Relaxed crystal structures

BiScO4 (P2/c), no spin, relaxed in HSE06:
{"group": "P2/c", "cell": {"a": 4.881, "b": 5.79, "c": 5.306, "beta": 91.42}, "sites": [["Sc", "2e", 0, 0.163, 0.25], ["Bi", "2f", 0.5, 0.6731, 0.25], ["O", "4g", 0.2278, 0.1067, 0.582], ["O", "4g", 0.2737, 0.3934, 0.0743]]}

LuSbO4 (P21/c), relaxed in HSE06:
{"group": "P2_1/c", "cell": {"a": 7.553, "b": 5.274, "c": 7.422, "beta": 98.82}, "sites": [["Lu", "4e", 0.1474, 0.2256, 0.3836], ["Sb", "4e", 0.3363, 0.734, 0.1919], ["O", "4e", 0.1113, 0.5316, 0.1778], ["O", "4e", 0.1837, 0.0208, 0.1166], ["O", "4e", 0.3281, 0.6158, 0.9385], ["O", "4e", 0.4327, 0.0919, 0.8068]]}

LuSnSbO6 (P21/c), relaxed in HSE06:
{"group": "P2_1/c", "cell": {"a": 5.29, "b": 14.67, "c": 5.708, "beta": 90.31}, "sites": [["Lu", "4e", 0.2465, -0.001, 0.1854], ["Sn", "4e", 0.2168, 0.667, 0.166], ["Sb", "4e", 0.2909, 0.1672, 0.667], ["O", "4e", -0.0205, 0.1004, 0.5985], ["O", "4e", 0.0851, 0.5798, 0.3919], ["O", "4e", 0.1295, 0.2435, 0.3841], ["O", "4e", 0.3901, 0.7406, 0.8781], ["O", "4e", 0.417, 0.0856, 0.8992], ["O", "4e", 0.5344, 0.5953, 0.0782]]}

Lu2UO6 (Immm), relaxed in HSE06:
{"group": "Immm", "cell": {"a": 3.789, "b": 5.245, "c": 10.854}, "sites": [["Lu", "4i", 0, 0, 0.3337], ["U", "2a", 0, 0, 0], ["O", "4h", 0, 0.2653, 0.5], ["O", "8l", 0, 0.2421, 0.1569]]}

LuTiSbO6 (P312), relaxed in HSE06:
{"group": "P312", "cell": {"a": 5.139, "c": 4.779}, "sites": [["Lu", "1a", 0, 0, 0], ["Ti", "1d", "1/3", "2/3", 0.5], ["Sb", "1f", "2/3", "1/3", 0.5], ["O", "6l", 0.0022, 0.3597, 0.2769]]}
